Relaxed crystal structures

YNiBe2 (R-3m), relaxed in r2SCAN:
{"group": "R-3m", "cell": {"a": 5.093, "c": 21.779}, "sites": [["Y", "3a", 0, 0, 0], ["Y", "6c", 0, 0, 0.1531], ["Ni", "3b", 0, 0, 0.5], ["Ni", "6c", 0, 0, 0.3236], ["Be", "18h", 0.4771, 0.5229, 0.0767]]}

YNiBeB (Cmcm), relaxed in r2SCAN:
{"group": "Cmcm", "cell": {"a": 3.84, "b": 15.678, "c": 3.383}, "sites": [["Y", "4c", 0, 0.0956, 0.25], ["Ni", "4c", 0, 0.7532, 0.25], ["Be", "4c", 0, 0.3306, 0.25], ["B", "4c", 0, 0.4746, 0.25]]}

ZrNiBeB (Cmcm), relaxed in r2SCAN:
{"group": "Cmcm", "cell": {"a": 3.652, "b": 15.3, "c": 3.28}, "sites": [["Zr", "4c", 0, 0.0916, 0.25], ["Be", "4c", 0, 0.755, 0.25], ["Ni", "4c", 0, 0.3347, 0.25], ["B", "4c", 0, 0.4722, 0.25]]}

YNiBeB (P212121), relaxed in r2SCAN:
{"group": "P2_12_12_1", "cell": {"a": 6.153, "b": 5.605, "c": 5.834}, "sites": [["Y", "4a", -0.0024, 0.233, 0.8947], ["Ni", "4a", 0.1726, 0.2326, 0.4139], ["B", "4a", 0.3668, 0.0925, 0.6954], ["Be", "4a", 0.367, 0.4257, 0.6944]]}

Y3Ni2Be2Si4 (Immm), relaxed in r2SCAN:
{"group": "Immm", "cell": {"a": 3.887, "b": 3.999, "c": 22.894}, "sites": [["Y", "2a", 0, 0, 0], ["Y", "4j", 0.5, 0, 0.1491], ["Ni", "4i", 0, 0, 0.2499], ["Be", "4j", 0.5, 0, 0.4026], ["Si", "4i", 0, 0, 0.4483], ["Si", "4j", 0.5, 0, 0.3034]]}

Y3Ni2Be3Si3 (Imm2), relaxed in r2SCAN:
{"group": "Imm2", "cell": {"a": 3.882, "b": 3.991, "c": 22.576}, "sites": [["Y", "2a", 0, 0, 0], ["Y", "2b", 0, 0.5, 0.6494], ["Y", "2b", 0, 0.5, 0.3496], ["Ni", "2a", 0, 0, 0.2509], ["Ni", "2a", 0, 0, 0.7506], ["Si", "2a", 0, 0, 0.5495], ["Be", "2b", 0, 0.5, 0.0985], ["Si", "2b", 0, 0.5, 0.199], ["Be", "2a", 0, 0, 0.4505], ["Si", "2b", 0, 0.5, 0.9014], ["Be", "2b", 0, 0.5, 0.7991]]}

Y3Ni2B6 (Immm), relaxed in r2SCAN:
{"group": "Immm", "cell": {"a": 3.332, "b": 3.806, "c": 20.407}, "sites": [["Y", "2a", 0, 0, 0], ["Y", "4j", 0.5, 0, 0.1415], ["Ni", "4i", 0, 0, 0.2541], ["B", "4j", 0.5, 0, 0.4071], ["B", "4i", 0, 0, 0.4539], ["B", "4j", 0.5, 0, 0.3154]]}

Y2NiB3 (Pmmm), relaxed in r2SCAN:
{"group": "Pmmm", "cell": {"a": 3.338, "b": 3.905, "c": 12.35}, "sites": [["Y", "1a", 0, 0, 0], ["Y", "1c", 0, 0, 0.5], ["Y", "2s", 0.5, 0, 0.2343], ["B", "2t", 0.5, 0.5, 0.0761], ["B", "2r", 0, 0.5, 0.1523], ["B", "2r", 0, 0.5, 0.2985], ["Ni", "2t", 0.5, 0.5, 0.3954]]}

Y3Ni4Be2B6 (Pmmm), relaxed in r2SCAN:
{"group": "Pmmm", "cell": {"a": 3.417, "b": 3.731, "c": 12.869}, "sites": [["Y", "1a", 0, 0, 0], ["Y", "2s", 0.5, 0, 0.2237], ["B", "2t", 0.5, 0.5, 0.0719], ["B", "2r", 0, 0.5, 0.1481], ["B", "2r", 0, 0.5, 0.295], ["Ni", "2t", 0.5, 0.5, 0.3922], ["Ni", "2q", 0, 0, 0.3947], ["Be", "1g", 0, 0.5, 0.5], ["Be", "1d", 0.5, 0, 0.5]]}

Y3Ni2BeB6 (Cmmm), relaxed in r2SCAN:
{"group": "Cmmm", "cell": {"a": 3.361, "b": 42.951, "c": 3.792}, "sites": [["Y", "4i", 0, 0.417, 0], ["Y", "4i", 0, 0.1498, 0], ["Y", "4i", 0, 0.2834, 0], ["Ni", "4j", 0, 0.4674, 0.5], ["Ni", "4i", 0, 0.0317, 0], ["Be", "2d", 0, 0, 0.5], ["Be", "2b", 0.5, 0, 0], ["B", "4j", 0, 0.0619, 0.5], ["B", "4j", 0, 0.1058, 0.5], ["B", "4j", 0, 0.3717, 0.5], ["B", "4j", 0, 0.3279, 0.5], ["B", "4j", 0, 0.1946, 0.5], ["B", "4j", 0, 0.2388, 0.5]]}

Y2NiBeSi2 (Pmm2), relaxed in r2SCAN:
{"group": "Pmm2", "cell": {"a": 4.055, "b": 3.88, "c": 6.835}, "sites": [["Y", "1a", 0, 0, 0], ["Y", "1b", 0, 0.5, 0.4973], ["Ni", "1c", 0.5, 0, 0.3329], ["Be", "1d", 0.5, 0.5, 0.8344], ["Si", "1c", 0.5, 0, 0.6677], ["Si", "1d", 0.5, 0.5, 0.1626]]}

Y2NiBe2Si (Pmm2), relaxed in r2SCAN:
{"group": "Pmm2", "cell": {"a": 3.896, "b": 3.833, "c": 6.904}, "sites": [["Y", "1a", 0, 0, 0], ["Y", "1b", 0, 0.5, 0.4902], ["Ni", "1c", 0.5, 0, 0.3287], ["Si", "1d", 0.5, 0.5, 0.8277], ["Be", "1c", 0.5, 0, 0.6628], ["Be", "1d", 0.5, 0.5, 0.1603]]}
